Relaxed structures: amorphous As31Ge6Si6Se57

A learned potential made each cell by melting and quenching, and DFT then relaxed it at 0 K.

A cell of the glass, with its volume free (As30Ge6Se56Si6), relaxed in r2SCAN+rVV10:
98
Lattice="14.2772 0 0 0 14.2772 0 0 0 14.2772" pbc="T T T"
Se 6.172 11.954 0.018
Se 2.376 10.912 0.177
Se 3.497 4.091 0.528
As 12.484 4.823 0.475
Se 8.114 7.51 0.497
As 6.292 1.689 0.558
Se 7.172 3.925 0.561
Se 11.916 7.167 0.612
As 12.652 13.431 0.791
Ge 9.341 0.524 1.389
As 3.919 1.898 1.435
Se 0.558 2.334 1.836
Si 9.951 7.341 1.788
Se 10.549 12.785 1.769
Se 10.717 2.375 2.033
Se 0.774 6.596 2.147
Ge 12.778 1.166 2.191
As 2.976 7.559 2.25
As 6.771 8.208 2.497
Se 7.333 0.871 2.601
Se 10.458 9.395 2.67
As 8.216 10.266 2.826
Se 0.22 10.17 3.034
Se 9.669 5.717 3.363
Se 5.82 5.218 3.454
As 2.638 9.717 3.46
Se 2.058 13.517 3.471
Se 2.956 4.019 3.873
As 14.084 12.831 4.062
As 1.01 2.336 4.237
Se 5.413 12.401 4.228
As 7.635 6.68 4.299
Ge 0.295 6.085 4.418
Se 13.001 0.795 4.535
As 5.003 3.477 4.814
Se 13.575 3.996 4.809
Se 5.211 8.661 4.94
Se 12.654 7.327 5.036
Ge 14.048 9.207 5.186
Se 8.365 10.606 5.214
As 3.297 12.545 5.322
Si 6.101 10.616 5.538
Se 2.214 6.576 5.735
As 2.171 8.954 5.787
Se 3.438 0.487 6.339
Se 7.014 0.699 6.445
As 11.205 13.68 6.514
Se 12.795 10.648 6.603
As 0.237 12.33 6.557
Se 10.404 1.682 6.695
Se 8.21 4.633 7.069
Se 1.361 3.273 7.468
Se 5.549 11.292 7.673
Se 13.29 13.976 7.741
Si 8.748 0.687 7.923
As 5.2 0.545 8.022
Se 4.711 6.322 7.99
Se 7.882 8.374 8.05
Se 4.961 2.981 8.163
Se 9.649 12.895 8.241
Ge 7.032 6.197 8.386
Se 14.126 6.963 8.533
Si 2.889 2.927 9.13
Ge 0.45 4.739 9.111
As 9.149 3.915 9.236
As 6.333 9.652 9.332
Se 2.676 9.262 9.35
As 11.695 8.796 9.49
Se 12.821 3.52 9.831
Se 8.183 1.751 9.86
As 4.539 7.848 9.865
Se 2.651 0.969 10.302
As 13.69 10.065 10.41
Se 2.381 4.721 10.525
Se 7.669 5.332 10.527
As 0.899 8.033 10.454
Se 10.068 10.151 10.677
Se 7.715 12.657 10.825
Se 11.505 7.14 11.212
Se 4.249 11.945 11.372
Se 11.455 13.522 11.359
Se 5.215 2.827 11.887
Si 13.058 3.595 12.083
As 2.919 2.208 12.414
As 9.514 12.618 12.446
As 5.965 13.428 12.356
As 10.916 8.987 12.64
Se 13.148 10.021 12.722
Se 13.934 1.579 12.823
Se 11.005 3.997 12.975
Se 0.029 5.182 13.139
As 11.743 0.691 13.247
Se 8.68 0.521 13.367
As 5.417 4.698 13.411
Se 4.737 8.613 13.405
Si 4.397 10.868 13.375
Se 3.221 0.351 13.943
As 2.442 8.487 14.222

A cell of the glass, with its volume free (As32Ge6Se58Si6), relaxed in r2SCAN+rVV10:
102
Lattice="14.5664 0 0 0 14.5664 0 0 0 14.5664" pbc="T T T"
Se 4.759 4.597 0.049
As 8.245 6.266 0.181
Ge 13.689 2.599 0.714
Se 11.962 13.951 0.688
As 12.78 11.663 0.791
Si 1.215 10.33 0.883
Se 4.736 14.401 0.925
As 2.32 2.502 1.013
Se 0.716 4.337 1.003
Se 0.055 8.367 1.106
Se 7.058 11.43 1.205
Se 0.572 0.846 1.387
As 6.322 5.48 1.63
Se 3.377 10.149 1.618
Si 10.565 4.387 1.741
As 3.4 7.747 1.834
Se 11.724 6.369 1.879
Se 5.796 7.846 1.93
Se 0.25 11.956 2.123
Se 11.852 2.576 2.276
Se 11.274 11.095 2.591
Ge 11.121 13.452 2.869
Se 8.91 14.201 3.264
Se 9.118 4.647 3.506
Se 9.266 8.557 3.493
Si 10.359 6.575 3.689
Se 2.422 7.551 4.1
Se 5.982 12.381 4.175
As 3.299 3.685 4.258
As 8.365 12.165 4.51
Se 3.317 1.269 4.563
Se 12.61 14.159 4.585
Se 5.541 4.275 5.042
As 3.013 11.385 5.022
As 11.341 1.504 5.342
Se 6.87 7.201 5.346
Se 13.241 2.949 5.644
Se 11.609 6.56 5.56
As 3.561 8.93 5.671
As 8.558 8.905 5.769
Se 1.865 4.096 6.133
Se 14.332 8.292 6.112
Se 7.811 1.826 6.284
Se 11.509 10.922 6.272
As 4.894 12.263 6.253
Ge 2.695 1.941 6.746
Se 1.373 11.583 6.732
As 9.058 13.189 6.665
Si 6.126 3.249 6.996
As 9.838 7.122 7.072
As 1.669 9.25 7.329
Se 1.194 0.299 7.524
Ge 12.823 9.413 7.532
Ge 6.218 6.737 7.56
Se 11.132 0.792 7.69
Se 3.854 6.595 7.729
As 9.734 11.184 7.96
As 7.038 13.792 8.039
As 13.309 2.887 8.067
Se 4.534 2.16 8.248
As 5.762 10.404 8.208
As 9.169 2.13 8.301
Se 7.208 4.726 8.383
As 11.633 4.591 8.487
Se 13.919 5.222 8.555
As 13.023 12.775 8.586
Se 11.249 8.105 8.755
Se 7.164 8.41 8.956
Se 3.792 10.271 9.34
Se 13.953 10.622 9.277
Se 7.039 11.931 9.621
As 10.735 12.771 9.655
Se 8.076 0.61 9.772
As 1.018 0.903 9.86
As 3.974 7.441 10.031
Se 1.57 7.53 10.311
Se 13.614 14.165 10.462
Se 11.085 4.044 10.796
Se 2.779 14.129 10.82
Se 4.305 5.064 10.944
As 9.734 9.441 11.465
Se 11.148 11.388 11.597
As 13.316 3.927 11.65
As 12.813 7.717 12.005
Se 7.33 6.279 12.538
As 1.893 6.725 12.589
Si 5.085 5.986 12.837
Se 4.715 12.132 12.829
As 1.687 0.032 12.916
Se 7.869 9.998 12.883
Se 3.932 7.976 13.119
Se 2.748 2.163 13.214
Se 12.602 2.199 13.201
Se 1.034 10.727 13.186
Se 13.188 5.729 13.295
Ge 0.258 8.448 13.279
Se 10.932 8.434 13.309
Se 8.039 13.805 13.404
As 8.932 11.682 14.236
Se 9.398 4.144 14.385
As 3.088 13 14.376
Si 6.153 13.003 14.372

A cell of the glass, with its volume free (As30Ge6Se56Si6), relaxed in r2SCAN+rVV10:
98
Lattice="14.1789 0 0 0 14.1789 0 0 0 14.1789" pbc="T T T"
As 3.366 4.343 0.012
As 9.121 1.258 0.112
Si 13.449 9.444 0.145
As 5.217 11.577 0.1
As 10.574 10.365 0.196
As 6.656 1.442 0.346
As 12.711 2.546 0.513
As 12.496 4.893 0.643
As 0.979 2.178 0.892
Se 1.356 9.436 1.065
Se 4.836 9.513 1.302
Se 11.756 8.571 1.417
Ge 1.458 7.088 1.622
Se 0.36 0.018 1.845
Se 6.721 3.382 1.794
Se 10.395 4.634 1.754
As 7.176 9.429 1.9
Ge 2.529 13.303 2.011
As 9.709 11.544 2.254
As 11.168 13.553 2.319
Se 9.373 0.984 2.505
As 3.487 4.286 2.539
Se 3.963 0.888 2.719
Se 7.53 7.228 2.753
Se 1.207 3.542 2.862
Se 3.399 6.667 2.893
Se 13.848 6.591 3.121
Se 2.581 11.505 3.581
Se 6.141 12.604 3.67
As 10.862 10.213 3.976
Se 13.022 11.333 4.04
As 10.712 5.279 4.061
As 7.277 10.517 4.173
Se 8.693 4.059 4.52
As 11.98 13.411 4.677
Se 12.476 3.782 4.814
As 0.146 8.231 4.864
Ge 6.745 7.38 5.04
As 3.578 0.595 5.066
As 4.181 12.334 5.112
Se 5.477 9.357 5.254
As 9.95 12.111 5.335
As 8.128 0.266 5.437
Se 1.216 0.319 5.59
Se 6.39 2.057 5.603
Se 5.609 5.46 5.777
Se 2.162 7.349 6.014
Se 12.474 7.398 6.166
Se 8.578 7.232 6.537
As 7.854 4.91 6.642
As 13.177 5.128 6.704
Se 9.842 1.298 6.925
Se 1.496 10.748 7.112
Se 7.217 13.139 7.355
As 5.431 0.975 7.525
Se 3.319 2.918 7.503
Se 10.107 11.262 7.555
As 12.428 10.641 7.687
Ge 1.617 1.192 7.774
Se 11.127 4.474 7.807
Si 2.151 8.687 7.858
Se 13.152 12.854 8.449
Se 13.743 2.129 8.454
Se 4.308 8.845 8.548
Si 8.515 0.514 8.569
Si 1.033 12.059 8.961
Se 6.821 1.874 9.295
As 2.547 4.475 9.275
Se 2.537 13.759 9.296
Se 0.876 7.58 9.392
Se 4.781 5.209 9.751
Se 11.965 9.678 9.859
Si 11.222 4.927 10.039
Se 9.781 13.914 10.261
Se 10.07 6.864 10.456
Se 6.724 7.896 10.49
As 4.326 7.489 10.553
Si 14.038 9.214 10.65
Ge 14.069 2.762 10.789
Se 9.854 3.348 10.915
Se 13.309 5.022 10.924
Se 8.591 10.814 10.936
Se 1.239 11.005 10.996
As 8.342 5.288 11.108
Se 2.239 3.032 11.163
As 7.902 13.028 11.504
Se 5.024 10.796 11.965
As 7.02 9.507 12.272
Se 13.058 1.382 12.359
Se 6.326 2.772 12.515
Se 13.39 8.046 12.502
Se 8.678 5.856 13.432
Se 8.932 13.055 13.711
Se 1.462 5.725 13.817
Se 4.943 6.125 13.813
Se 12.667 11.528 13.896
Ge 6.739 4.641 13.956
Se 3.045 12.592 13.995

A cell of the glass, with its volume free (As32Ge6Se58Si6), relaxed in r2SCAN+rVV10:
102
Lattice="14.4651 0 0 0 14.4651 0 0 0 14.4651" pbc="T T T"
Se 8.463 9.491 0.404
As 6.067 9.661 0.398
As 6.682 0.957 0.454
Se 10.524 1.718 0.61
As 0.357 8.713 0.658
As 1.958 1.322 0.826
As 0.464 11.203 0.981
Se 12.429 8.429 1.159
Ge 2.97 5.652 1.399
As 5.903 7.434 1.505
Se 2.661 11.362 1.844
Se 3.864 0.456 1.942
Se 3.569 7.851 2.02
As 8.117 14.131 1.999
Se 0.699 5.319 2.061
Se 0.5 14.394 2.234
Se 4.441 4.092 2.451
As 8.021 3.598 2.574
Se 10.043 4.949 2.581
As 9.484 1.556 2.76
As 2.436 13.363 3.227
As 12.511 8.721 3.555
Se 6.907 7.543 3.672
Se 0.446 8.96 3.711
Se 6.469 14.298 3.759
As 0.813 6.597 4.139
As 1.676 2.71 4.167
As 12.489 2.89 4.418
As 12.812 6.348 4.375
Se 8.105 10.867 4.525
As 3.437 4.446 4.616
As 6.064 9.583 4.575
Se 12.15 0.49 4.747
Si 9.687 5.011 4.83
Se 7.585 4.105 4.927
Se 0.014 12.3 4.92
Si 7.331 12.869 5.301
Se 9.715 7.254 5.354
Se 2.985 10.404 5.516
Se 2.778 1.213 5.743
Se 14.442 3.443 5.73
As 4.701 2.61 5.801
Se 10.986 3.666 6.158
As 13.923 14.299 6.234
Se 9.161 13.769 6.363
Si 1.281 11.417 6.638
Se 13.152 6.872 6.701
Se 5.492 12.884 6.673
Se 6.243 8.996 6.936
Se 2.967 7.001 7.092
Si 11.01 7.425 7.235
Ge 3.903 9.207 7.353
Se 14.462 9.971 7.82
Se 12.378 13.296 7.794
As 5.035 6.076 7.884
Se 2.153 13.154 7.863
Se 7.297 1.544 8.001
Se 10.717 9.536 8.005
Se 4.175 3.609 8.084
Si 6.687 13.812 8.388
Se 8.691 12.679 8.451
Se 10.197 6.248 8.989
Ge 13.717 11.83 9.13
Si 6.063 2.84 9.401
Se 3.65 10.107 9.528
As 14.076 4.254 9.622
As 9.191 8.392 9.572
Se 7.432 4.568 9.901
As 1.284 12.776 10.111
Se 14.369 0.306 10.236
Se 4.866 6.736 10.187
Se 5.342 13.63 10.184
Se 12.334 2.687 10.337
As 2.808 8 10.362
Se 13.499 6.302 10.686
Se 12.291 11.071 10.826
Se 1.578 3.746 10.909
Se 7.533 11.158 11.166
Se 8.914 0.819 11.534
Se 5.255 2.333 11.47
As 10.846 3.835 11.786
Se 10.187 8.42 11.768
As 11.614 13.21 11.788
Ge 7.213 13.502 11.758
As 6.211 4.527 12.065
As 0.048 1.039 12.508
Se 0.031 9.173 12.745
Ge 9.131 10.35 12.725
Se 3.318 10.995 12.734
Se 5.674 8.382 12.843
As 3.231 8.589 12.841
As 13.763 6.004 13.027
As 0.935 11.427 12.96
Se 2.179 0.095 13.204
As 1.011 4.197 13.192
Se 3.172 5.33 13.521
Ge 8.618 1.816 13.642
Se 10.431 12.107 13.627
Se 13.121 13.81 13.576
Se 7.96 4.139 13.664
Se 12.194 4.272 13.732
Se 5.945 13.468 13.76

A cell of the glass, with its volume free (As30Ge6Se56Si6), relaxed in r2SCAN+rVV10:
98
Lattice="14.0534 0 0 0 14.0534 0 0 0 14.0534" pbc="T T T"
Se 7.815 9.537 0.022
Se 11.337 8.606 0.088
Se 3.303 5.238 0.331
Ge 2.637 2.975 0.825
Se 11.462 2.565 0.925
As 4.77 1.691 0.951
Se 13.444 5.616 0.964
Se 3.519 13.65 1.136
Ge 1.561 6.576 1.212
Se 10.749 12.518 1.18
Se 8.392 6.473 1.508
Se 6.987 12.351 1.992
As 1.05 12.079 2.058
As 6.498 5.158 2.288
Se 13.807 0.05 2.469
Se 8.457 1.138 2.554
As 9.868 3.123 2.627
As 11.763 8.091 2.553
Si 4.796 12.405 2.576
Se 3.972 10.271 2.777
Se 1.447 2.847 2.883
Si 12.167 12.588 3.003
As 10.143 6.16 3.112
As 6.126 9.073 3.069
Se 5.061 6.892 3.269
Se 1.759 7.732 3.26
Se 10.144 9.716 3.326
Se 13.507 10.77 3.355
Se 2.997 4.238 3.968
Se 4.752 1.418 4.259
Ge 7.089 1.92 4.329
Se 7.215 4.318 4.434
Se 11.134 2.423 4.545
As 1.346 5.817 4.668
Se 4.693 13.169 4.734
Se 10.865 13 4.876
As 11.836 4.642 5.105
As 9.346 7.132 5.284
Se 12.713 7.919 5.29
Se 6.422 9.543 5.46
As 10.808 9.185 5.625
As 6.883 7.26 5.99
Se 0.203 0.409 6.131
Se 2.897 6.403 6.421
Se 7.845 1.173 6.454
Se 10.062 5.318 6.654
Se 1.5 9.844 6.667
Si 12.247 13.504 6.668
Se 13.52 4.158 6.817
As 3.261 3.006 7.198
Si 13.393 2 7.539
Se 8.413 11.147 7.532
Se 5.386 4.063 7.71
As 3.544 10.582 7.723
Se 11.318 1.151 7.925
As 1.503 7.759 7.867
Ge 6.124 1.823 7.992
Se 12.354 11.649 7.988
Se 3.974 0.859 8.152
Se 7.489 7.353 8.322
As 3.829 8.211 8.648
Se 11.223 8.466 8.794
Ge 8.92 9.213 8.798
As 1.836 4.072 9.017
Se 2.703 12.031 9.414
Se 0.479 2.113 9.517
Se 10.96 4.495 9.749
As 8.999 12.267 9.654
Se 7.467 1.396 9.911
As 13.287 12.685 10.007
Ge 11.134 6.762 10.459
As 0.891 10.916 10.535
As 6.824 13.157 10.461
Se 3.296 3.9 10.886
Se 8.583 10.219 10.904
As 8.111 4.919 11.042
Se 3.479 8.022 11
Se 13.329 6.858 11.402
As 5.867 7.791 11.433
As 2.938 1.637 11.541
Se 10.273 1.75 11.657
As 11.987 3.467 11.716
Se 11.737 11.815 11.689
Se 9.263 6.907 11.899
Se 6.175 5.603 12.446
Se 1.455 12.3 12.428
Se 5.102 1.756 12.671
Se 7.874 13.284 12.682
As 8.724 3.219 12.812
Se 4.847 10.997 12.946
Se 1.271 1.893 13.31
Si 13.197 7.443 13.609
As 12.469 13.228 13.59
As 10.707 4.478 13.65
As 5.533 8.773 13.671
Se 1.241 8.426 13.827
Si 6.831 11.598 13.844
As 13.966 11.331 14

A cell of the glass, with its volume free (As32Ge6Se58Si6), relaxed in r2SCAN+rVV10:
102
Lattice="14.3965 0 0 0 14.3965 0 0 0 14.3965" pbc="T T T"
Se 10.915 4.144 0.336
Ge 13.928 9.637 0.575
As 11.218 11.92 0.688
As 1.949 5.88 0.943
As 7.874 12.147 0.913
Se 14.033 2.269 1.012
Se 4.317 5.705 1.422
Se 13.17 7.528 1.407
Si 1.008 12.832 1.646
As 7.653 2.017 1.759
Se 9.463 10.57 1.785
Se 3.328 12.893 1.755
As 4.316 8.041 2.106
Se 11.271 0.99 2.387
Si 10.824 3.254 2.475
Se 14.363 10.944 2.511
As 9.03 0.129 2.598
Se 3.864 2.176 2.613
Se 9.895 6.964 2.713
Se 6.672 8.126 2.69
As 1.056 4.778 2.968
As 11.675 8.551 3.009
Se 8.687 3.728 3.103
Ge 2.839 0.167 3.385
Se 0.518 14.318 3.376
Se 12.289 4.347 3.817
As 3.1 3.943 4.119
Se 1.214 6.875 4.16
Se 6.431 11.593 4.345
As 5.89 13.964 4.337
As 3.485 7.647 4.443
As 10.626 5.872 4.743
Se 2.805 9.933 4.655
Ge 9.169 0.303 5.058
As 6.427 8.355 5.081
Se 12.211 7.617 5.201
Se 10.172 12.489 5.28
Se 3.78 13.948 5.497
Se 1.631 2.809 5.664
Se 6.768 6.022 5.671
Se 8.659 9.029 5.708
Ge 8.184 11.349 5.91
Se 10.651 1.877 6.015
Se 7.079 0.499 6.182
Se 5.314 3.307 6.607
Se 13.497 13.827 6.637
As 4.705 5.611 6.812
As 2.81 10.236 7.034
As 3.256 2.22 7.405
Se 13.619 10.349 7.407
Se 5.129 9.822 7.67
Se 2.188 7.999 7.755
As 12.145 12.257 7.826
As 9.232 2.487 7.855
As 10.865 4.424 8.248
Se 7.927 12.008 8.203
Se 9.286 6.271 8.26
As 5.559 11.995 8.634
Si 14.115 0.027 8.761
Se 2.443 3.947 8.941
Se 13.491 2.245 9.053
Se 10.449 9.733 9.13
Se 1.911 14.154 9.083
Se 5.419 6.142 9.203
Se 12.853 7.111 9.335
As 12.895 9.538 9.536
Se 9.878 0.951 9.611
Se 6.108 2.383 9.749
Si 10.617 7.51 9.656
As 3.658 8.17 9.672
Ge 4.477 4.076 10.118
Se 12.878 13.02 10.083
Si 11.694 2.08 10.446
Se 2.327 10.578 10.425
As 7.171 9.149 10.501
Se 10.987 4.227 10.633
As 6.247 11.431 10.957
Se 2.269 6.938 11.269
As 0.981 8.931 11.704
As 1.49 13.568 11.717
Se 1.429 1.567 11.849
Se 10.031 7.295 11.868
Ge 6.436 2.657 12.107
As 9.094 9.52 12.087
As 4.098 11.009 12.124
Se 6.039 7.805 12.175
Se 3.838 13.41 12.236
Se 12.138 1.271 12.532
Se 4.577 4.115 12.488
Se 13.835 4.829 12.691
Se 8.153 3.965 13.028
Se 6.886 0.628 13.206
As 1.753 4.41 13.326
Se 12.18 10.368 13.5
Se 9.528 12.84 13.617
Si 12.772 3.142 13.768
As 7.568 8.59 13.878
Se 1.68 9.391 13.945
As 8.931 1.899 13.988
Se 0.144 13.226 14.06
As 1.743 2.054 14.161
Se 6.301 10.628 14.295
